Relaxed structures from a DFT study of an adlayer of Cp on Ru/Si-terminated CsCl-type RuSi(110)

They can include metastable forms and reference structures, such as a clean host or a free molecule. Learned potentials proposed many of the starting structures, and made any amorphous part.

A slab (C20H20Ru32Si32), relaxed in rev-vdW-DF2 with the first 32 atoms held:
104
Lattice="10.1525 0 0 -3.3842 9.5719 0 0 0 25" pbc="T T F"
Ru 0.846 1.196 6
Si 3.384 1.196 6
Ru 5.922 1.196 6
Si 8.46 1.196 6
Si 0 3.59 6
Ru 2.538 3.59 6
Si 5.076 3.59 6
Ru 7.614 3.59 6
Ru -0.846 5.982 6
Si 1.692 5.982 6
Ru 4.23 5.982 6
Si 6.768 5.982 6
Si -1.692 8.375 6
Ru 0.846 8.375 6
Si 3.384 8.375 6
Ru 5.922 8.375 6
Si 0 0 8.072
Ru 2.538 0 8.072
Si 5.076 0 8.072
Ru 7.614 0 8.072
Ru -0.846 2.393 8.072
Si 1.692 2.393 8.072
Ru 4.23 2.393 8.072
Si 6.768 2.393 8.072
Si -1.692 4.786 8.072
Ru 0.846 4.786 8.072
Si 3.384 4.786 8.072
Ru 5.922 4.786 8.072
Ru -2.538 7.179 8.072
Si 0 7.179 8.072
Ru 2.538 7.179 8.072
Si 5.076 7.179 8.072
Ru 0.855 1.196 10.124
Ru 5.907 1.194 10.122
Ru 2.536 3.605 10.122
Ru 7.619 3.582 10.124
Ru -0.861 5.98 10.122
Ru 4.239 5.982 10.124
Ru 0.85 8.368 10.124
Ru 5.92 8.391 10.122
Si 3.383 1.184 10.203
Si 8.472 1.202 10.203
Si 0.003 3.596 10.195
Si 5.072 3.586 10.195
Si 1.704 5.988 10.203
Si 6.767 5.97 10.202
Si -1.697 8.372 10.195
Si 3.386 8.382 10.195
Si 1.754 2.347 12.14
Si 6.833 2.35 12.14
Si 0.065 7.137 12.14
Si 5.139 7.133 12.139
Si 5.032 0.026 12.195
Ru 7.581 -0.001 12.211
Si 10.114 0.034 12.194
Ru 4.221 2.426 12.211
Ru -0.781 2.468 12.23
Ru 5.875 4.701 12.229
Ru 0.813 4.786 12.211
Si 3.346 4.82 12.194
Si 8.416 4.812 12.194
Ru -2.548 7.212 12.211
Ru 2.604 7.254 12.23
Ru -0.894 9.487 12.229
C 0.048 2.918 14.396
C 5.733 3.768 14.392
C 3.436 7.703 14.393
C -1.039 8.555 14.394
H 0.719 2.061 14.455
C 4.607 2.812 14.458
H 6.764 3.419 14.453
C 0.58 4.297 14.457
H 4.108 6.847 14.454
C -2.163 7.596 14.457
H -0.008 8.207 14.455
C 3.964 9.083 14.457
H 4.784 1.738 14.557
H 1.652 4.484 14.552
H -1.983 6.523 14.557
H 5.035 9.272 14.556
C 1.935 0.146 15.104
C 8.971 2.92 15.112
C 5.326 4.932 15.102
C 2.204 7.701 15.105
C 6.422 0.244 15.259
H 2.575 1.002 15.296
H 8.377 2.031 15.306
C 3.608 3.443 15.261
C -0.343 5.033 15.26
H 5.969 5.786 15.292
H 1.612 6.811 15.296
C 6.988 8.225 15.258
H 6.543 1.278 15.571
H 2.674 2.984 15.575
C -1.407 4.21 15.636
C 4.034 4.72 15.63
H -0.219 6.068 15.571
H 6.054 7.766 15.57
C 1.975 8.991 15.63
C -2.742 9.502 15.629
H 0.074 0.64 16.228
H 7.89 4.512 16.237
H 3.467 5.43 16.23
H 1.116 9.29 16.229

A slab (C20H20Ru32Si32), relaxed in rev-vdW-DF2 with the first 32 atoms held:
104
Lattice="10.1525 0 0 -3.3842 9.5719 0 0 0 25" pbc="T T F"
Ru 0.846 1.196 6
Si 3.384 1.196 6
Ru 5.922 1.196 6
Si 8.46 1.196 6
Si 0 3.59 6
Ru 2.538 3.59 6
Si 5.076 3.59 6
Ru 7.614 3.59 6
Ru -0.846 5.982 6
Si 1.692 5.982 6
Ru 4.23 5.982 6
Si 6.768 5.982 6
Si -1.692 8.375 6
Ru 0.846 8.375 6
Si 3.384 8.375 6
Ru 5.922 8.375 6
Si 0 0 8.072
Ru 2.538 0 8.072
Si 5.076 0 8.072
Ru 7.614 0 8.072
Ru -0.846 2.393 8.072
Si 1.692 2.393 8.072
Ru 4.23 2.393 8.072
Si 6.768 2.393 8.072
Si -1.692 4.786 8.072
Ru 0.846 4.786 8.072
Si 3.384 4.786 8.072
Ru 5.922 4.786 8.072
Ru -2.538 7.179 8.072
Si 0 7.179 8.072
Ru 2.538 7.179 8.072
Si 5.076 7.179 8.072
Ru 0.832 1.192 10.122
Ru 5.933 1.194 10.124
Ru 2.544 3.581 10.124
Ru 7.614 3.604 10.122
Ru -0.836 5.98 10.124
Ru 4.216 5.979 10.122
Ru 0.845 8.39 10.122
Ru 5.928 8.367 10.124
Si 3.398 1.2 10.203
Si 8.461 1.182 10.203
Si -0.003 3.584 10.195
Si 5.08 3.594 10.195
Si 1.693 5.968 10.203
Si 6.782 5.987 10.203
Si -1.688 8.38 10.195
Si 3.381 8.37 10.195
Si 1.76 2.348 12.139
Si 6.833 2.344 12.139
Si 0.065 7.13 12.139
Si 5.144 7.133 12.139
Si 5.042 0.03 12.195
Si 10.112 0.022 12.194
Ru -0.853 2.424 12.212
Ru 4.298 2.463 12.229
Ru 0.802 4.699 12.229
Si 3.344 4.808 12.194
Ru 5.891 4.782 12.212
Si 8.426 4.816 12.194
Ru -2.47 7.249 12.229
Ru 2.532 7.21 12.212
Ru 4.187 9.485 12.229
Ru -0.878 9.568 12.212
H 5.823 2.043 14.447
C 5.148 2.898 14.389
H 1.704 3.405 14.448
C 0.673 3.755 14.391
H -0.949 6.829 14.448
C -1.623 7.684 14.39
H 5.088 8.195 14.449
C 4.056 8.543 14.392
C -0.452 2.797 14.459
C 5.673 4.278 14.459
C 2.933 7.584 14.459
C -1.097 9.064 14.459
H -0.274 1.724 14.555
H 6.744 4.47 14.56
H 3.113 6.511 14.555
H -0.026 9.254 14.559
C 7.034 0.131 15.109
C 3.915 2.889 15.098
C 0.269 4.916 15.107
C 7.297 7.676 15.101
C 1.36 0.22 15.266
H 7.677 0.986 15.3
H 3.326 1.996 15.285
C 8.705 3.426 15.268
C 4.745 5.004 15.266
H 0.913 5.77 15.296
H 6.707 6.784 15.288
C 1.936 8.21 15.267
H 1.48 1.253 15.584
H 7.772 2.966 15.584
C 3.685 4.175 15.632
C -1.02 4.701 15.639
H 4.865 6.037 15.585
H 1.003 7.749 15.583
C -3.085 8.963 15.634
C 2.361 9.486 15.64
H 5.18 0.622 16.245
H 2.826 4.468 16.235
H -1.584 5.41 16.244
H 6.21 9.258 16.237

A slab (C20H20Ru32Si32), relaxed in rev-vdW-DF2 with the first 32 atoms held:
104
Lattice="10.1525 0 0 -3.3842 9.5719 0 0 0 25" pbc="T T F"
Ru 0.846 1.196 6
Si 3.384 1.196 6
Ru 5.922 1.196 6
Si 8.46 1.196 6
Si 0 3.59 6
Ru 2.538 3.59 6
Si 5.076 3.59 6
Ru 7.614 3.59 6
Ru -0.846 5.982 6
Si 1.692 5.982 6
Ru 4.23 5.982 6
Si 6.768 5.982 6
Si -1.692 8.375 6
Ru 0.846 8.375 6
Si 3.384 8.375 6
Ru 5.922 8.375 6
Si 0 0 8.072
Ru 2.538 0 8.072
Si 5.076 0 8.072
Ru 7.614 0 8.072
Ru -0.846 2.393 8.072
Si 1.692 2.393 8.072
Ru 4.23 2.393 8.072
Si 6.768 2.393 8.072
Si -1.692 4.786 8.072
Ru 0.846 4.786 8.072
Si 3.384 4.786 8.072
Ru 5.922 4.786 8.072
Ru -2.538 7.179 8.072
Si 0 7.179 8.072
Ru 2.538 7.179 8.072
Si 5.076 7.179 8.072
Ru 0.867 1.176 10.112
Ru 2.515 3.599 10.1
Ru -0.847 5.972 10.109
Ru 4.216 6 10.101
Ru 0.851 8.378 10.107
Ru 5.943 8.37 10.115
Si 3.402 1.211 10.197
Ru 5.929 1.209 10.164
Si 8.468 1.187 10.227
Si -0.023 3.566 10.183
Si 5.082 3.598 10.227
Ru 7.597 3.583 10.167
Si 1.681 5.988 10.185
Si 6.774 5.971 10.191
Si -1.68 8.373 10.181
Si 3.38 8.383 10.197
Si 1.742 2.335 12.132
Si 3.307 4.835 12.087
Si 0.066 7.127 12.124
Si 5.173 7.163 12.138
Si 5.054 0.037 12.16
Si 10.14 0.003 12.194
Ru -0.774 2.368 12.197
Ru 4.168 2.495 12.241
Ru 0.765 4.735 12.208
Si 8.406 4.795 12.17
Ru 5.832 4.852 12.245
Ru -2.468 7.226 12.209
Ru 2.516 7.203 12.209
Ru -0.844 9.518 12.204
Ru 4.221 9.482 12.226
Si 6.913 2.276 12.454
C 4.166 7.907 14.167
C 4.998 2.225 14.319
C 6.436 2.662 14.278
H 1.762 4.177 14.343
C 6.378 4.161 14.335
H 5.094 7.329 14.264
C 4.167 3.365 14.375
C 0.671 4.211 14.421
C 5.026 4.574 14.383
H 0.147 8.599 14.425
C -0.931 8.78 14.397
H 0.361 1.961 14.478
H -1.495 6.607 14.506
C 2.888 7.288 14.532
C -1.871 7.634 14.47
H 4.701 1.256 14.71
C -0.042 2.95 14.697
H 7.201 4.742 14.75
H 2.785 6.215 14.689
C 4.168 9.259 14.677
H 8.462 0.268 14.808
H 3.176 3.354 14.828
H 4.687 5.506 14.829
H 7.1 2.2 15.01
C 1.892 0.24 15.207
C 0.121 5.179 15.332
C 7.238 8.036 15.348
H 2.359 1.204 15.404
H 0.463 6.205 15.42
C 2.257 8.218 15.429
C 3.015 9.369 15.518
C -0.937 3.2 15.744
H 6.435 7.391 15.703
C -2.696 9.357 15.767
H 1.358 8.019 16.009
C -0.852 4.567 16.115
H 6.177 0.642 16.166
H 8.597 2.457 16.244
H 0.044 0.358 16.433
H -1.434 5.049 16.901

A slab (C20H20Ru32Si32), relaxed in rev-vdW-DF2 with the first 32 atoms held:
104
Lattice="10.1525 0 0 -3.3842 9.5719 0 0 0 25" pbc="T T F"
Ru 0.846 1.196 6
Si 3.384 1.196 6
Ru 5.922 1.196 6
Si 8.46 1.196 6
Si 0 3.59 6
Ru 2.538 3.59 6
Si 5.076 3.59 6
Ru 7.614 3.59 6
Ru -0.846 5.982 6
Si 1.692 5.982 6
Ru 4.23 5.982 6
Si 6.768 5.982 6
Si -1.692 8.375 6
Ru 0.846 8.375 6
Si 3.384 8.375 6
Ru 5.922 8.375 6
Si 0 0 8.072
Ru 2.538 0 8.072
Si 5.076 0 8.072
Ru 7.614 0 8.072
Ru -0.846 2.393 8.072
Si 1.692 2.393 8.072
Ru 4.23 2.393 8.072
Si 6.768 2.393 8.072
Si -1.692 4.786 8.072
Ru 0.846 4.786 8.072
Si 3.384 4.786 8.072
Ru 5.922 4.786 8.072
Ru -2.538 7.179 8.072
Si 0 7.179 8.072
Ru 2.538 7.179 8.072
Si 5.076 7.179 8.072
Ru 0.851 1.183 10.117
Ru 5.925 1.197 10.118
Ru 2.53 3.599 10.132
Ru 7.637 3.583 10.118
Ru -0.861 5.996 10.119
Ru 4.24 5.971 10.117
Ru 0.853 8.377 10.12
Ru 5.924 8.386 10.113
Si 3.38 1.188 10.19
Si 8.47 1.203 10.189
Si 0.007 3.618 10.2
Si 5.06 3.592 10.211
Si 1.715 5.989 10.211
Si 6.758 5.97 10.189
Si -1.702 8.379 10.204
Si 3.387 8.386 10.186
Si 1.639 2.432 12.1
Si 6.71 2.422 12.135
Si -0.097 7.221 12.139
Si 5.015 7.216 12.093
Ru 7.669 0.081 12.217
Ru 4.187 2.286 12.216
Ru -0.822 2.351 12.208
Si -1.66 4.763 12.19
Ru 5.988 4.766 12.208
Ru 0.825 4.902 12.245
Ru 7.521 7.13 12.226
Ru 2.557 7.187 12.213
Si -3.352 9.542 12.193
Si 1.739 9.533 12.187
Ru -0.824 9.565 12.217
Si 3.453 4.665 12.512
C 1.889 7.068 14.348
C 3.343 1.891 14.353
C 8.867 1.96 14.441
H 2.621 2.701 14.41
C 1.531 4.747 14.396
C 3.019 4.972 14.396
C 0.88 5.998 14.356
C 3.158 6.459 14.364
H 6.179 7.585 14.449
H 1.733 0.325 14.541
C 2.808 0.527 14.545
C 7.834 0.9 14.461
H 6.771 1.153 14.479
H 8.583 3.018 14.466
H 5.216 5.147 14.482
C 6.286 5.339 14.487
C 6.834 6.71 14.452
H -0.148 6.155 14.664
H 4.068 6.953 14.691
H 1.689 8.079 14.684
H 1.059 3.867 14.826
C 4.544 1.974 15.131
H 5.15 2.868 15.237
H 3.578 4.46 15.191
C -0.228 1.496 15.276
C -2.174 6.705 15.294
C 4.95 9.44 15.304
C 7.128 4.593 15.357
H 0.673 2.052 15.528
H -1.583 7.588 15.516
C 0.279 9.474 15.485
H 4.385 8.565 15.616
H 6.973 3.559 15.657
C 9.608 0.228 15.777
C 4.725 0.762 15.81
C 8.157 5.418 15.83
H 0.118 8.497 15.936
H 6.851 9.198 16.432
H 5.548 0.528 16.485
H -1.197 5.108 16.505
